Relaxed point defects in Ba2Y2O5 (C2/m)

Each is one defect in a periodic cell, named by the atoms that it adds and removes. Nearby atoms may have rearranged, and its site needn't be the most stable one. Unless it was free, the lattice is the bulk crystal's, which may come from another functional.

Y in place of one O atom (Ba16O39Y17, charge -3), loosely relaxed in r2SCAN:
72
Lattice="3.9297 -8.5982 -5.8923 -3.9297 -8.5982 5.8923 -12.3456 0 0.0025" pbc="T T T"
Ba -3.926 -8.592 -5.758
O -4.72 -10.727 -4.269
O -4.714 -6.463 -4.268
O 1.452 -8.613 -4.201
O -7.955 -10.702 -3.728
O -1.913 -8.606 -3.673
O -7.967 -6.504 -3.703
Y -2.511 -10.766 -3.462
Y -2.503 -6.432 -3.47
Y -8.645 -8.611 -3.164
Y 0.176 -12.939 -2.505
Y 0.137 -8.607 -2.463
Y 0.178 -4.273 -2.493
Y -5.971 -10.748 -2.42
Y -5.963 -6.446 -2.419
O -6.613 -12.896 -2.261
O -6.599 -4.293 -2.276
O -0.534 -10.804 -2.231
O -6.458 -8.596 -2.214
O -0.53 -6.406 -2.235
O -9.929 -13.15 -1.697
O -9.923 -4.074 -1.683
O -3.696 -10.807 -1.636
O -3.691 -6.394 -1.64
Ba -4.45 -12.944 -0.183
Ba -10.711 -11.258 -0.164
Y -10.179 -8.623 -0.176
Ba -4.381 -8.603 -0.231
Ba -4.445 -4.249 -0.195
Ba -10.656 -15.127 -0.127
Ba -10.691 -5.975 -0.144
Ba -10.657 -2.071 -0.146
O -6.166 -15.052 -0.029
O -0.122 -13.06 -0.039
O -6.026 -10.82 0.041
O -0.022 -8.598 0.019
O -6.03 -6.372 0.019
O -0.111 -4.164 -0.043
O -6.17 -2.137 -0.041
Ba -7.84 -12.862 0.124
Ba -7.832 -4.306 0.112
Ba -1.669 -2.058 0.148
Ba -1.684 -15.154 0.163
Ba -1.7 -10.774 0.169
Ba -1.698 -6.43 0.155
Ba -7.568 -8.579 0.38
O -2.499 -12.943 1.601
O -2.402 -8.601 1.609
O -2.498 -4.254 1.591
O -8.596 -10.856 1.676
O -8.572 -6.263 1.689
O -5.768 -12.901 2.209
O -5.639 -8.596 2.208
O -5.762 -4.296 2.201
O -11.978 -10.777 2.262
O -11.974 -6.415 2.254
Y -6.368 -10.757 2.42
Y -12.572 -8.594 2.448
Y -6.374 -6.43 2.418
Y -12.602 -12.96 2.451
Y -12.597 -4.243 2.45
Y -9.885 -10.751 3.4
Y -3.699 -8.595 3.404
Y -9.878 -6.432 3.406
O -4.343 -10.748 3.569
O -10.516 -8.591 3.623
O -4.355 -6.447 3.571
O -7.605 -10.675 4.268
O -13.763 -8.593 4.264
O -7.608 -6.529 4.269
Ba -8.422 -8.602 5.742
O -3.998 -8.596 5.67

Y in place of one O atom (Ba16O39Y17, charge +2, atomic moments summing to 1.5 μB), loosely relaxed in r2SCAN:
72
Lattice="3.9297 -8.5982 -5.8923 -3.9297 -8.5982 5.8923 -12.3456 0 0.0025" pbc="T T T"
Ba -3.99 -8.583 -5.733
O 1.419 -8.604 -4.408
O -4.711 -6.464 -4.307
O -4.803 -10.642 -4.217
O -7.975 -6.496 -3.772
O -8.023 -10.687 -3.671
O -1.858 -8.59 -3.706
Y -8.721 -8.588 -3.638
Y -2.559 -10.709 -3.407
Y -2.528 -6.484 -3.412
Y 0.216 -8.577 -2.625
Y -5.926 -6.417 -2.532
Y 0.204 -12.787 -2.413
Y -6.031 -10.699 -2.415
Y 0.251 -4.418 -2.436
O -6.638 -12.828 -2.322
O -0.492 -10.641 -2.199
O -6.741 -8.514 -2.124
O -0.517 -6.547 -2.141
O -6.797 -4.435 -2.137
O -9.927 -8.415 -1.742
O -9.924 -12.791 -1.644
O -3.78 -10.745 -1.596
O -3.798 -6.435 -1.622
O -9.959 -4.333 -1.622
Y -8.114 -7.674 -0.556
Ba -10.663 -14.964 -0.215
Ba -4.482 -12.964 -0.192
Ba -10.588 -10.646 -0.192
Ba -10.71 -2.17 -0.162
O -6.212 -15.04 -0.129
O -0.091 -12.913 -0.056
Ba -4.652 -8.667 -0.09
Ba -10.904 -6.396 -0.082
Ba -4.575 -4.241 -0.136
Ba -1.731 -15.072 -0.025
O -0.104 -4.284 0.027
O -6.263 -2.186 -0.008
Ba -1.747 -2.158 0.032
Ba -7.903 -12.888 0.124
O -6.274 -6.48 0.058
O -6.11 -10.888 0.182
Ba -1.749 -10.825 0.191
Ba -1.906 -6.383 0.229
Ba -8.037 -4.247 0.229
O -8.762 -6.446 1.454
O -2.512 -13.057 1.594
O -2.392 -8.604 1.598
O -2.555 -4.186 1.601
O -8.989 -11.218 1.728
O -5.671 -13.04 2.256
O -12.096 -10.796 2.306
Ba -8.264 -8.852 2.276
O -5.651 -8.627 2.346
O -12.074 -6.432 2.342
O -5.791 -4.234 2.29
Y -12.681 -13.008 2.421
Y -6.167 -10.957 2.425
Y -6.274 -6.372 2.378
Y -12.662 -4.221 2.414
Y -12.636 -8.612 2.583
Y -3.681 -8.6 3.437
Y -10.177 -10.97 3.522
O -4.288 -6.4 3.519
Y -10.022 -6.349 3.466
O -4.251 -10.833 3.556
O -10.546 -8.627 3.625
O -7.7 -6.579 4.064
O -7.634 -10.742 4.171
O -13.836 -8.603 4.339
Ba -8.525 -8.634 5.73
O -3.988 -8.599 5.792

Y in place of one O atom (Ba16O39Y17, charge +4, atomic moments summing to 0.4 μB), loosely relaxed in r2SCAN:
72
Lattice="3.9297 -8.5982 -5.8923 -3.9297 -8.5982 5.8923 -12.3456 0 0.0025" pbc="T T T"
O -8.393 -8.529 -5.766
Ba -3.962 -8.518 -5.612
O -4.726 -10.718 -4.2
O 1.417 -8.882 -4.179
O -4.746 -6.318 -4.212
O -8.25 -10.72 -3.571
O -7.992 -6.35 -3.584
O -1.89 -8.541 -3.545
Y -8.495 -8.439 -3.498
Y -2.566 -10.717 -3.423
Y -2.57 -6.329 -3.41
Y -10.401 -10.734 -2.876
Y 0.032 -8.434 -2.482
Y 0.23 -4.268 -2.443
Y 0.002 -12.989 -2.303
O -6.585 -12.895 -2.324
Y -5.914 -10.719 -2.346
O -6.59 -8.558 -2.305
Y -5.932 -6.343 -2.348
O -0.237 -10.671 -2.161
O -6.656 -4.232 -2.166
O -0.486 -6.376 -2.136
O -9.895 -12.558 -1.653
O -3.736 -10.716 -1.558
O -9.977 -8.864 -1.637
O -3.723 -6.339 -1.54
O -9.931 -4.323 -1.532
Ba -1.602 -2.107 -0.153
Ba -10.658 -14.957 -0.07
Ba -4.517 -12.933 -0.119
Ba -4.495 -8.529 -0.121
Ba -10.644 -6.446 -0.138
Ba -10.61 -2.121 -0.086
O -6.205 -15.003 0.041
O -0.099 -12.899 -0.023
O -6.227 -10.729 -0.01
O -6.202 -6.418 0.049
Ba -4.52 -4.205 -0.019
Ba -7.89 -12.836 0.118
Ba -7.906 -8.616 0.116
O -12.324 -4.301 0.12
O -6.181 -2.126 0.11
Ba -1.747 -15.077 0.165
Ba -10.808 -10.762 0.245
Ba -1.783 -6.303 0.224
Ba -7.896 -4.296 0.226
Ba -1.83 -10.775 0.253
O -2.373 -8.509 1.637
O -8.686 -6.503 1.632
O -2.483 -12.945 1.652
O -8.685 -10.719 1.675
O -2.522 -3.941 1.753
O -11.923 -6.526 2.23
O -5.752 -12.843 2.283
O -5.738 -8.602 2.256
O -12.091 -10.707 2.391
Y -6.458 -10.716 2.392
Y -6.476 -6.499 2.443
Y -12.41 -4.407 2.398
O -5.827 -4.273 2.414
Y -12.649 -12.876 2.565
Y -12.639 -8.576 2.688
Y -3.676 -8.57 3.434
Y -9.846 -6.495 3.5
Y -9.873 -10.726 3.577
O -4.241 -10.712 3.571
O -4.401 -6.489 3.673
O -10.573 -8.601 3.764
O -7.665 -10.728 4.284
O -7.66 -6.503 4.305
O -13.868 -8.515 4.413
Ba -8.444 -8.612 5.791

Y in place of one Ba atom (Ba31O80Y33, charge +1), relaxed in r2SCAN:
144
Lattice="-7.8594 0 11.7846 -12.3456 8.5982 0.0025 -12.3456 -8.5982 0.0025" pbc="T T T"
O -12.351 -4.292 0.004
O -12.332 0 0.01
O -12.351 4.291 0.004
Ba -14.027 -6.432 0.13
Ba -7.878 -4.356 0.149
Ba -14.015 -2.165 0.145
Y -19.977 -0.001 0.126
Ba -7.868 0 0.14
Ba -14.015 2.165 0.145
Ba -7.878 4.355 0.149
Ba -14.027 6.432 0.13
O -20.937 -1.768 1.54
O -20.937 1.768 1.541
O -14.831 -4.305 1.61
O -8.639 -2.185 1.62
O -14.781 0 1.641
O -2.46 0 1.607
O -8.639 2.184 1.62
O -14.831 4.305 1.61
O -11.907 -6.478 2.218
O -18.124 -4.269 2.228
O -18.085 0 2.165
O -5.76 0 2.239
O -18.124 4.268 2.228
O -11.907 6.477 2.218
O -11.918 -2.161 2.269
O -11.918 2.16 2.269
Y -12.559 -4.319 2.418
Y -6.41 -2.159 2.432
Y -18.742 -2.101 2.436
Y -12.559 0 2.44
Y -18.742 2.1 2.436
Y -6.41 2.158 2.432
Y -12.558 4.319 2.418
Y -24.95 0 2.455
Y -9.868 -2.165 3.448
Y -22.191 -2.076 3.418
Y -3.713 0 3.44
Y -22.191 2.076 3.417
Y -9.868 2.165 3.448
Y -16.046 -4.297 3.452
Y -16.013 0 3.461
Y -16.046 4.297 3.452
O -16.71 -6.442 3.628
O -10.473 -4.349 3.576
O -16.701 -2.136 3.632
O -10.491 0 3.642
O -16.701 2.135 3.632
O -10.473 4.349 3.576
O -16.71 6.441 3.628
O -22.932 0 3.686
O -19.989 -2.147 4.236
O -19.989 2.147 4.236
O -13.801 -4.317 4.254
O -7.627 -2.126 4.282
O -26.17 0 4.272
O -13.795 0 4.279
O -7.627 2.126 4.283
O -13.801 4.316 4.254
Ba -20.755 -4.289 5.748
Ba -20.755 4.289 5.748
Ba -14.599 -6.454 5.761
Ba -14.58 -2.162 5.766
Ba -20.768 0 5.793
Ba -8.412 0 5.752
Ba -14.58 2.162 5.766
Ba -14.599 6.454 5.761
O -16.286 -4.309 5.891
O -10.113 -2.158 5.876
O -22.444 -2.132 5.885
O -16.273 0 5.897
O -3.963 0 5.891
O -22.444 2.132 5.885
O -10.113 2.158 5.876
O -16.286 4.309 5.891
Ba -11.786 -4.335 5.983
Ba -17.969 -2.148 6.026
Ba -24.156 0 6.041
Ba -11.8 0 6.028
Ba -17.969 2.147 6.026
Ba -11.786 4.335 5.983
Ba -17.964 -6.466 6.058
Ba -17.964 6.466 6.058
O -18.749 -4.302 7.522
O -12.592 -2.188 7.514
O -24.933 -2.142 7.525
O -18.751 0 7.521
O -24.933 2.142 7.525
O -12.592 2.187 7.514
O -18.749 4.302 7.522
O -6.348 0 7.75
O -22.044 -4.282 8.132
O -9.748 0 8.146
O -22.044 4.282 8.132
O -15.849 -6.465 8.163
O -15.865 -2.162 8.155
O -22.049 0 8.178
O -15.865 2.162 8.155
O -15.849 6.465 8.163
Y -16.519 -4.307 8.342
Y -10.385 -2.197 8.311
Y -22.696 -2.15 8.339
Y -16.508 0 8.332
Y -22.696 2.15 8.339
Y -10.385 2.197 8.311
Y -16.519 4.307 8.342
Y -28.823 0 8.458
Y -7.848 0 9.332
Y -19.981 -4.302 9.356
Y -13.825 -2.159 9.358
Y -26.163 -2.144 9.365
Y -19.975 0 9.366
Y -26.163 2.143 9.366
Y -13.825 2.159 9.358
Y -19.981 4.302 9.356
O -20.689 -6.433 9.506
O -20.633 -2.153 9.533
O -14.454 0 9.535
O -20.633 2.153 9.533
O -20.689 6.432 9.506
O -14.476 -4.316 9.579
O -14.476 4.316 9.579
O -26.795 0 9.66
O -17.735 -4.318 10.179
O -23.927 -2.177 10.186
O -11.578 -2.175 10.172
O -17.732 0 10.167
O -23.927 2.177 10.186
O -11.578 2.175 10.172
O -17.735 4.317 10.179
O -29.546 0 10.567
Ba -18.475 -6.533 11.627
Ba -24.567 0 11.611
Ba -12.342 0 11.641
O -7.855 0 11.65
Ba -18.475 6.533 11.627
Ba -24.705 -4.305 11.651
Ba -18.5 -2.155 11.651
Ba -18.5 2.155 11.651
Ba -24.705 4.305 11.651
O -14.056 -2.167 11.781
O -26.49 -1.961 11.762
O -26.489 1.961 11.762
O -14.056 2.167 11.781
